Relaxed structures from a DFT study of MeOH adsorbed on bare RuO2(110)

They can include metastable forms and reference structures, such as a clean host or a free molecule. Learned potentials proposed many of the starting structures, and made any amorphous part.

A slab (CH4O73Ru36, net moment 10.1 μB), relaxed in r2SCAN+rVV10 with the first 36 atoms held:
114
Lattice="11.253 0 0 -4.1649 10.4539 0 0 0 26" pbc="T T F"
O 0 0 5
O 8.683 1.742 5
O 6.114 3.484 5
O 3.544 5.227 5
O 0.975 6.969 5
O -1.594 8.711 5
O 2.367 0.725 6.229
Ru 4.341 0.871 6.229
Ru 9.967 0.871 6.229
O 6.316 1.017 6.229
O -0.202 2.467 6.229
Ru 1.772 2.613 6.229
Ru 7.398 2.613 6.229
O 3.747 2.759 6.229
O 8.481 4.21 6.229
Ru -0.797 4.356 6.229
Ru 4.829 4.356 6.229
O 1.177 4.501 6.229
O 5.911 5.952 6.229
Ru 2.26 6.098 6.229
Ru 7.886 6.098 6.229
O -1.392 6.244 6.229
O 3.342 7.694 6.229
Ru -0.31 7.84 6.229
Ru 5.316 7.84 6.229
O 7.29 7.986 6.229
O 0.773 9.436 6.229
Ru -2.879 9.582 6.229
Ru 2.747 9.582 6.229
O 4.721 9.728 6.229
O 0 0 7.457
O 8.683 1.742 7.457
O 6.114 3.484 7.457
O 3.544 5.227 7.457
O 0.975 6.969 7.457
O -1.594 8.711 7.457
O 4.347 0.875 8.1
O 1.776 2.619 8.103
O -0.793 4.361 8.101
O 7.891 6.105 8.102
O 5.317 7.848 8.1
O 2.75 9.588 8.101
Ru 5.63 0.005 9.327
Ru 3.061 1.745 9.322
Ru 0.482 3.494 9.331
Ru -2.071 5.224 9.33
Ru 6.602 6.975 9.32
Ru 4.034 8.717 9.327
Ru 0.004 0.006 9.416
O 1.978 0.15 9.371
O 6.712 1.601 9.385
Ru 8.687 1.747 9.418
O -0.593 1.893 9.371
O 4.143 3.343 9.384
Ru 6.118 3.49 9.415
O 8.091 3.634 9.371
O 1.571 5.087 9.388
Ru 3.548 5.232 9.414
O 5.521 5.377 9.37
O -0.994 6.826 9.388
Ru 0.98 6.976 9.418
O 2.954 7.12 9.375
O 7.687 8.571 9.385
Ru -1.591 8.716 9.415
O 0.383 8.864 9.375
O 5.117 10.313 9.385
O 7.882 6.096 10.547
O 4.345 0.872 10.57
O 1.772 2.611 10.554
O -0.811 4.336 10.585
O 5.316 7.844 10.569
O 2.749 9.587 10.569
O 0.012 0.023 11.344
O 8.697 1.761 11.344
O 6.129 3.503 11.343
O 3.568 5.251 11.343
O 0.995 6.997 11.346
O -1.58 8.742 11.343
Ru 4.356 0.882 12.422
Ru 1.789 2.625 12.403
Ru 7.889 6.117 12.395
Ru 5.32 7.859 12.421
Ru 2.758 9.6 12.42
Ru -0.777 4.383 12.474
O 1.202 4.493 12.534
O -1.409 6.263 12.523
O 2.392 0.757 12.63
O 6.319 1.015 12.615
O -0.167 2.505 12.62
O 3.749 2.752 12.603
O 8.501 4.256 12.616
O 5.933 5.988 12.627
Ru 2.277 6.102 12.645
O 3.356 7.73 12.642
Ru -0.311 7.855 12.643
O 7.282 7.986 12.597
O 0.799 9.463 12.644
O 4.717 9.733 12.616
Ru 9.986 0.898 12.666
Ru 7.415 2.637 12.661
Ru 4.845 4.367 12.665
Ru -2.876 9.6 12.664
O 0.004 0.011 13.783
O 8.705 1.779 13.784
O 6.129 3.498 13.784
O 3.55 5.225 13.772
O 0.929 6.896 13.795
O -1.603 8.704 13.773
H 0.071 5.521 14.519
O -0.512 4.717 14.571
H -2.159 5.921 15.041
H 8.932 4.159 15.342
C -1.653 5.015 15.394
H -1.313 5.173 16.417

A slab (CH4O73Ru36, net moment 10.1 μB), relaxed in r2SCAN+rVV10 with the first 36 atoms held:
114
Lattice="11.253 0 0 -4.1649 10.4539 0 0 0 26" pbc="T T F"
O 0 0 5
O 8.683 1.742 5
O 6.114 3.484 5
O 3.544 5.227 5
O 0.975 6.969 5
O -1.594 8.711 5
O 2.367 0.725 6.229
Ru 4.341 0.871 6.229
Ru 9.967 0.871 6.229
O 6.316 1.017 6.229
O -0.202 2.467 6.229
Ru 1.772 2.613 6.229
Ru 7.398 2.613 6.229
O 3.747 2.759 6.229
O 8.481 4.21 6.229
Ru -0.797 4.356 6.229
Ru 4.829 4.356 6.229
O 1.177 4.501 6.229
O 5.911 5.952 6.229
Ru 2.26 6.098 6.229
Ru 7.886 6.098 6.229
O -1.392 6.244 6.229
O 3.342 7.694 6.229
Ru -0.31 7.84 6.229
Ru 5.316 7.84 6.229
O 7.29 7.986 6.229
O 0.773 9.436 6.229
Ru -2.879 9.582 6.229
Ru 2.747 9.582 6.229
O 4.721 9.728 6.229
O 0 0 7.457
O 8.683 1.742 7.457
O 6.114 3.484 7.457
O 3.544 5.227 7.457
O 0.975 6.969 7.457
O -1.594 8.711 7.457
O 4.347 0.875 8.1
O 1.776 2.619 8.103
O -0.793 4.361 8.101
O 7.891 6.104 8.102
O 5.317 7.847 8.1
O 2.75 9.588 8.101
Ru 5.63 0.004 9.327
Ru 3.061 1.744 9.322
Ru 0.482 3.494 9.331
Ru -2.071 5.224 9.33
Ru 6.601 6.974 9.32
Ru 4.034 8.717 9.327
Ru 0.004 0.006 9.416
O 1.978 0.149 9.371
O 6.712 1.601 9.385
Ru 8.687 1.747 9.418
O -0.593 1.893 9.371
O 4.143 3.343 9.384
Ru 6.118 3.49 9.415
O 8.091 3.633 9.371
O 1.571 5.086 9.388
Ru 3.548 5.232 9.414
O 5.521 5.377 9.37
O -0.995 6.825 9.388
Ru 0.98 6.976 9.418
O 2.954 7.12 9.375
O 7.687 8.571 9.385
Ru -1.591 8.716 9.415
O 0.383 8.863 9.375
O 5.117 10.312 9.385
O 7.882 6.095 10.547
O 4.345 0.872 10.57
O 1.772 2.61 10.554
O -0.811 4.335 10.585
O 5.316 7.844 10.569
O 2.749 9.586 10.569
O 0.011 0.022 11.344
O 8.696 1.76 11.344
O 6.129 3.502 11.343
O 3.568 5.25 11.343
O 0.995 6.996 11.346
O -1.58 8.741 11.343
Ru 4.355 0.881 12.422
Ru 1.788 2.624 12.403
Ru 7.888 6.116 12.395
Ru 5.32 7.859 12.421
Ru 2.757 9.599 12.42
Ru -0.777 4.382 12.475
O 1.201 4.492 12.534
O -1.41 6.262 12.523
O 2.391 0.756 12.63
O 6.319 1.014 12.615
O -0.167 2.504 12.619
O 3.749 2.751 12.603
O 8.5 4.255 12.616
O 5.932 5.987 12.627
Ru 2.276 6.1 12.645
O 3.356 7.729 12.642
Ru -0.312 7.854 12.643
O 7.282 7.985 12.597
O 0.799 9.461 12.644
O 4.717 9.732 12.617
Ru 9.985 0.897 12.665
Ru 7.415 2.636 12.662
Ru 4.845 4.366 12.665
Ru -2.876 9.6 12.665
O 0.004 0.01 13.783
O 8.704 1.778 13.783
O 6.128 3.497 13.784
O 3.549 5.224 13.773
O 0.928 6.895 13.795
O -1.603 8.704 13.773
H 0.069 5.52 14.521
O -0.512 4.714 14.571
H -2.166 5.906 15.045
H 8.939 4.143 15.346
C -1.652 5.003 15.396
H -1.312 5.163 16.419

A slab (CH4O73Ru36, net moment 10.1 μB), relaxed in r2SCAN+rVV10 with the first 36 atoms held:
114
Lattice="11.253 0 0 -4.1649 10.4539 0 0 0 26" pbc="T T F"
O 0 0 5
O 8.683 1.742 5
O 6.114 3.484 5
O 3.544 5.227 5
O 0.975 6.969 5
O -1.594 8.711 5
O 2.367 0.725 6.229
Ru 4.341 0.871 6.229
Ru 9.967 0.871 6.229
O 6.316 1.017 6.229
O -0.202 2.467 6.229
Ru 1.772 2.613 6.229
Ru 7.398 2.613 6.229
O 3.747 2.759 6.229
O 8.481 4.21 6.229
Ru -0.797 4.356 6.229
Ru 4.829 4.356 6.229
O 1.177 4.501 6.229
O 5.911 5.952 6.229
Ru 2.26 6.098 6.229
Ru 7.886 6.098 6.229
O -1.392 6.244 6.229
O 3.342 7.694 6.229
Ru -0.31 7.84 6.229
Ru 5.316 7.84 6.229
O 7.29 7.986 6.229
O 0.773 9.436 6.229
Ru -2.879 9.582 6.229
Ru 2.747 9.582 6.229
O 4.721 9.728 6.229
O 0 0 7.457
O 8.683 1.742 7.457
O 6.114 3.484 7.457
O 3.544 5.227 7.457
O 0.975 6.969 7.457
O -1.594 8.711 7.457
O 4.347 0.874 8.1
O 1.776 2.618 8.103
O -0.793 4.361 8.101
O 7.891 6.104 8.102
O 5.317 7.847 8.1
O 2.75 9.587 8.101
Ru 5.63 0.004 9.327
Ru 3.061 1.744 9.322
Ru 0.482 3.494 9.331
Ru -2.072 5.224 9.33
Ru 6.601 6.974 9.32
Ru 4.034 8.716 9.327
Ru 0.003 0.005 9.416
O 1.978 0.149 9.372
O 6.712 1.601 9.385
Ru 8.687 1.746 9.418
O -0.593 1.892 9.371
O 4.143 3.343 9.384
Ru 6.118 3.489 9.415
O 8.091 3.633 9.371
O 1.571 5.086 9.388
Ru 3.548 5.231 9.414
O 5.521 5.377 9.37
O -0.995 6.825 9.388
Ru 0.979 6.976 9.418
O 2.954 7.12 9.375
O 7.686 8.57 9.384
Ru -1.592 8.716 9.415
O 0.382 8.863 9.375
O 5.117 10.312 9.385
O 7.882 6.095 10.548
O 4.345 0.871 10.57
O 1.771 2.61 10.554
O -0.812 4.335 10.585
O 5.316 7.843 10.569
O 2.749 9.586 10.569
O 0.011 0.021 11.344
O 8.696 1.759 11.344
O 6.128 3.502 11.343
O 3.567 5.25 11.343
O 0.994 6.995 11.346
O -1.58 8.741 11.343
Ru 4.355 0.88 12.422
Ru 1.788 2.623 12.402
Ru 7.888 6.115 12.395
Ru 5.319 7.858 12.421
Ru 2.757 9.598 12.42
Ru -0.777 4.381 12.474
O 1.201 4.491 12.533
O -1.41 6.261 12.524
O 2.391 0.755 12.63
O 6.318 1.014 12.615
O -0.167 2.503 12.619
O 3.749 2.75 12.603
O 8.5 4.254 12.616
O 5.932 5.986 12.627
Ru 2.276 6.1 12.645
O 3.355 7.728 12.642
Ru -0.312 7.853 12.644
O 7.281 7.984 12.597
O 0.798 9.461 12.644
O 4.716 9.731 12.617
Ru 9.985 0.896 12.665
Ru 7.414 2.635 12.661
Ru 4.844 4.365 12.665
Ru -2.877 9.599 12.665
O 0.004 0.009 13.783
O 8.704 1.777 13.783
O 6.128 3.496 13.784
O 3.549 5.223 13.772
O 0.927 6.894 13.795
O -1.604 8.703 13.773
H 0.066 5.518 14.523
O -0.512 4.71 14.571
H -2.17 5.894 15.052
H 8.941 4.129 15.345
C -1.653 4.992 15.399
H -1.312 5.147 16.422

A slab (CH4O73Ru36, net moment 4.5 μB), relaxed in rev-vdW-DF2 with the first 36 atoms held:
114
Lattice="11.316 0 0 -4.1882 10.5124 0 0 0 26.1456" pbc="T T F"
O 0 0 5.028
O 8.732 1.752 5.028
O 6.148 3.503 5.028
O 3.564 5.256 5.028
O 0.981 7.008 5.028
O -1.603 8.76 5.028
O 2.38 0.729 6.264
Ru 4.365 0.876 6.264
Ru 10.023 0.876 6.264
O 6.351 1.023 6.264
O -0.203 2.481 6.264
Ru 1.782 2.628 6.264
Ru 7.439 2.628 6.264
O 3.768 2.775 6.264
O 8.528 4.234 6.264
Ru -0.802 4.38 6.264
Ru 4.856 4.38 6.264
O 1.184 4.526 6.264
O 5.944 5.985 6.264
Ru 2.273 6.132 6.264
Ru 7.93 6.132 6.264
O -1.4 6.279 6.264
O 3.361 7.737 6.264
Ru -0.312 7.884 6.264
Ru 5.346 7.884 6.264
O 7.331 8.031 6.264
O 0.777 9.489 6.264
Ru -2.895 9.636 6.264
Ru 2.762 9.636 6.264
O 4.747 9.783 6.264
O 0 0 7.499
O 8.732 1.752 7.499
O 6.148 3.503 7.499
O 3.564 5.256 7.499
O 0.981 7.008 7.499
O -1.603 8.76 7.499
O 4.372 0.883 8.158
O 1.787 2.632 8.161
O -0.798 4.385 8.158
O 7.933 6.139 8.159
O 5.35 7.894 8.157
O 2.767 9.643 8.158
Ru 5.662 0.006 9.375
O 1.987 0.142 9.422
O 6.755 1.62 9.439
Ru 3.079 1.754 9.372
O -0.601 1.895 9.422
O 4.169 3.372 9.44
Ru 0.485 3.513 9.376
O 8.13 3.647 9.421
O 1.586 5.12 9.436
Ru -2.085 5.252 9.375
O 5.545 5.402 9.42
O -0.997 6.871 9.436
Ru 0.985 7.014 9.446
Ru 6.638 7.015 9.369
O 2.966 7.154 9.421
O 7.738 8.625 9.44
Ru 4.058 8.766 9.375
O 0.381 8.907 9.421
O 5.153 10.379 9.439
Ru 0.006 0.006 9.456
Ru 8.736 1.757 9.461
Ru 6.151 3.511 9.455
Ru 3.566 5.263 9.463
Ru -1.598 8.764 9.463
O 4.371 0.877 10.609
O 1.782 2.627 10.589
O -0.818 4.359 10.617
O 7.928 6.131 10.583
O 5.345 7.889 10.607
O 2.768 9.646 10.601
O 0.023 0.027 11.39
O 8.752 1.778 11.394
O 6.164 3.534 11.389
O 3.598 5.283 11.398
O 1.003 7.038 11.374
O -1.59 8.801 11.399
Ru 4.389 0.897 12.49
Ru 1.805 2.658 12.461
Ru -0.771 4.42 12.529
O 1.205 4.535 12.542
Ru 7.949 6.163 12.454
O -1.399 6.3 12.535
Ru 5.357 7.914 12.489
Ru 2.783 9.668 12.473
O 2.418 0.781 12.649
O 6.356 1.032 12.625
O -0.154 2.536 12.643
O 3.77 2.773 12.614
O 8.559 4.297 12.644
O 5.98 6.04 12.645
O 7.33 8.031 12.608
O 4.754 9.791 12.627
Ru 10.057 0.911 12.703
Ru 7.458 2.671 12.7
Ru 4.877 4.407 12.699
Ru 2.262 6.176 12.691
O 3.377 7.791 12.651
Ru -0.265 7.888 12.69
O 0.82 9.523 12.653
Ru -2.877 9.662 12.699
O 3.564 5.28 13.75
O 0.01 0.004 13.81
O 8.76 1.796 13.781
O 6.155 3.52 13.818
O -1.585 8.758 13.756
O 0.906 6.893 13.932
O -0.481 4.774 14.621
H 0.097 5.621 14.554
H -2.199 5.903 15.092
H 9.07 4.136 15.463
C -1.62 5.035 15.462
H -1.264 5.255 16.478

A slab (CH4O73Ru36, net moment 7.8 μB), relaxed in vdW-DF2 with the first 36 atoms held:
114
Lattice="11.6063 0 0 -4.2956 10.7821 0 0 0 26.8164" pbc="T T F"
O 0 0 5.157
O 8.956 1.797 5.157
O 6.306 3.593 5.157
O 3.655 5.391 5.157
O 1.006 7.188 5.157
O -1.644 8.985 5.157
O 2.441 0.748 6.425
Ru 4.477 0.898 6.425
Ru 10.28 0.898 6.425
O 6.514 1.049 6.425
O -0.208 2.545 6.425
Ru 1.828 2.695 6.425
Ru 7.63 2.695 6.425
O 3.865 2.846 6.425
O 8.747 4.342 6.425
Ru -0.822 4.493 6.425
Ru 4.981 4.493 6.425
O 1.214 4.642 6.425
O 6.097 6.139 6.425
Ru 2.331 6.29 6.425
Ru 8.134 6.29 6.425
O -1.436 6.44 6.425
O 3.447 7.936 6.425
Ru -0.32 8.086 6.425
Ru 5.483 8.086 6.425
O 7.519 8.237 6.425
O 0.797 9.732 6.425
Ru -2.969 9.883 6.425
Ru 2.833 9.883 6.425
O 4.869 10.034 6.425
O 0 0 7.691
O 8.956 1.797 7.691
O 6.306 3.593 7.691
O 3.655 5.391 7.691
O 1.006 7.188 7.691
O -1.644 8.985 7.691
O 4.482 0.901 8.367
O 1.831 2.7 8.37
O -0.819 4.496 8.37
O 8.137 6.294 8.369
O 5.484 8.092 8.367
O 2.835 9.887 8.368
Ru 5.806 0.003 9.621
Ru 3.156 1.798 9.615
Ru 0.496 3.603 9.624
Ru -2.138 5.386 9.623
Ru 6.808 7.192 9.613
Ru 4.16 8.989 9.621
Ru 0.002 0.004 9.701
O 2.036 0.149 9.666
O 6.925 1.654 9.678
Ru 8.958 1.8 9.702
O -0.616 1.946 9.668
O 4.275 3.451 9.676
Ru 6.309 3.598 9.7
O 8.341 3.742 9.667
O 1.622 5.249 9.68
Ru 3.659 5.394 9.7
O 5.691 5.54 9.665
O -1.024 7.043 9.68
Ru 1.008 7.193 9.702
O 3.042 7.338 9.67
O 7.93 8.843 9.676
Ru -1.643 8.988 9.701
O 0.391 9.135 9.67
O 5.28 10.64 9.678
O 4.481 0.899 10.889
O 1.828 2.693 10.873
O -0.835 4.478 10.905
O 8.131 6.288 10.868
O 5.482 8.09 10.888
O 2.835 9.887 10.888
O 0.01 0.016 11.681
O 8.967 1.813 11.681
O 6.317 3.609 11.68
O 3.676 5.408 11.678
O 1.019 7.208 11.684
O -1.636 9.009 11.68
Ru 4.49 0.909 12.811
Ru 1.842 2.708 12.787
Ru 8.139 6.306 12.78
Ru 5.487 8.104 12.809
Ru 2.842 9.898 12.805
Ru -0.801 4.516 12.86
O 1.233 4.629 12.904
O -1.456 6.448 12.912
O 2.469 0.785 12.981
Ru 10.296 0.922 13.037
O 6.511 1.039 12.974
O -0.17 2.584 12.971
Ru 7.645 2.716 13.036
O 3.859 2.833 12.96
O 8.769 4.392 12.98
Ru 4.994 4.504 13.033
O 6.123 6.179 12.977
Ru 2.341 6.298 13.023
O 3.462 7.974 12.989
Ru -0.315 8.098 13.028
O 7.51 8.226 12.956
O 0.825 9.762 12.992
Ru -2.964 9.899 13.033
O 4.86 10.029 12.976
O 3.66 5.397 14.143
O 0.003 0.008 14.153
O 8.976 1.833 14.167
O 6.318 3.604 14.16
O 0.959 7.118 14.195
O -1.644 8.982 14.151
O -0.523 4.782 15.051
H 0.016 5.611 15.075
H -2.29 5.777 15.664
H 9.361 3.997 15.866
C -1.679 4.919 15.954
H -1.306 5.051 16.968

A slab (CH4O73Ru36, net moment 7.3 μB), relaxed in RPBE with the first 36 atoms held:
114
Lattice="11.4398 0 0 -4.234 10.6274 0 0 0 26.4316" pbc="T T F"
O 0 0 5.083
O 8.827 1.771 5.083
O 6.216 3.542 5.083
O 3.603 5.314 5.083
O 0.991 7.085 5.083
O -1.621 8.856 5.083
O 2.406 0.737 6.332
Ru 4.413 0.885 6.332
Ru 10.133 0.885 6.332
O 6.421 1.034 6.332
O -0.205 2.508 6.332
Ru 1.801 2.656 6.332
Ru 7.521 2.656 6.332
O 3.809 2.805 6.332
O 8.622 4.28 6.332
Ru -0.81 4.428 6.332
Ru 4.909 4.428 6.332
O 1.196 4.576 6.332
O 6.009 6.051 6.332
Ru 2.297 6.199 6.332
Ru 8.017 6.199 6.332
O -1.415 6.348 6.332
O 3.398 7.822 6.332
Ru -0.315 7.97 6.332
Ru 5.404 7.97 6.332
O 7.411 8.119 6.332
O 0.786 9.593 6.332
Ru -2.927 9.741 6.332
Ru 2.793 9.741 6.332
O 4.799 9.889 6.332
O 0 0 7.581
O 8.827 1.771 7.581
O 6.216 3.542 7.581
O 3.603 5.314 7.581
O 0.991 7.085 7.581
O -1.621 8.856 7.581
O 4.416 0.887 8.245
O 1.802 2.662 8.249
O -0.808 4.431 8.25
O 8.022 6.202 8.248
O 5.405 7.974 8.245
O 2.794 9.744 8.246
Ru 5.722 0.002 9.478
O 2.004 0.141 9.532
O 6.828 1.633 9.541
Ru 3.11 1.771 9.474
O -0.61 1.914 9.534
O 4.216 3.404 9.54
Ru 0.488 3.55 9.487
O 8.219 3.683 9.533
O 1.601 5.177 9.545
Ru -2.107 5.308 9.485
O 5.606 5.455 9.531
O -1.007 6.945 9.544
Ru 6.711 7.087 9.472
O 2.995 7.227 9.535
O 7.819 8.719 9.54
Ru 4.1 8.858 9.478
O 0.382 8.999 9.535
O 5.207 10.49 9.541
Ru 0.002 0.003 9.566
Ru 8.829 1.773 9.568
Ru 6.218 3.545 9.566
Ru 3.606 5.316 9.567
Ru 0.994 7.089 9.568
Ru -1.62 8.858 9.568
O 4.417 0.885 10.727
O 1.801 2.654 10.712
O 8.016 6.197 10.709
O 5.404 7.973 10.726
O 2.794 9.745 10.725
O -0.823 4.415 10.756
O 0.009 0.014 11.523
O 8.838 1.785 11.523
O 6.226 3.555 11.523
O 3.623 5.326 11.522
O 1.002 7.102 11.525
O -1.615 8.876 11.524
Ru 4.425 0.894 12.619
Ru 1.814 2.668 12.596
Ru 8.023 6.214 12.592
Ru 5.408 7.985 12.618
Ru 2.801 9.754 12.612
Ru -0.789 4.451 12.689
O 1.212 4.558 12.723
O -1.437 6.35 12.738
O 2.434 0.776 12.796
O 6.414 1.018 12.789
O -0.166 2.549 12.794
O 3.8 2.787 12.775
O 8.645 4.33 12.807
O 6.037 6.091 12.793
Ru 2.306 6.207 12.842
O 3.414 7.861 12.802
Ru -0.309 7.979 12.848
O 7.399 8.102 12.773
O 0.816 9.623 12.804
O 4.787 9.878 12.79
Ru 10.147 0.907 12.858
Ru 7.535 2.674 12.858
Ru 4.923 4.436 12.852
Ru -2.922 9.755 12.852
O 3.608 5.32 13.938
O -1.618 8.856 13.947
O -0.001 0.004 13.954
O 8.843 1.794 13.968
O 6.222 3.544 13.961
O 0.946 7.012 14.007
H 0.065 5.564 14.847
O -0.455 4.719 14.881
H -2.16 5.695 15.677
H 9.367 3.908 15.863
C -1.5 4.84 15.883
H -1.028 4.971 16.867
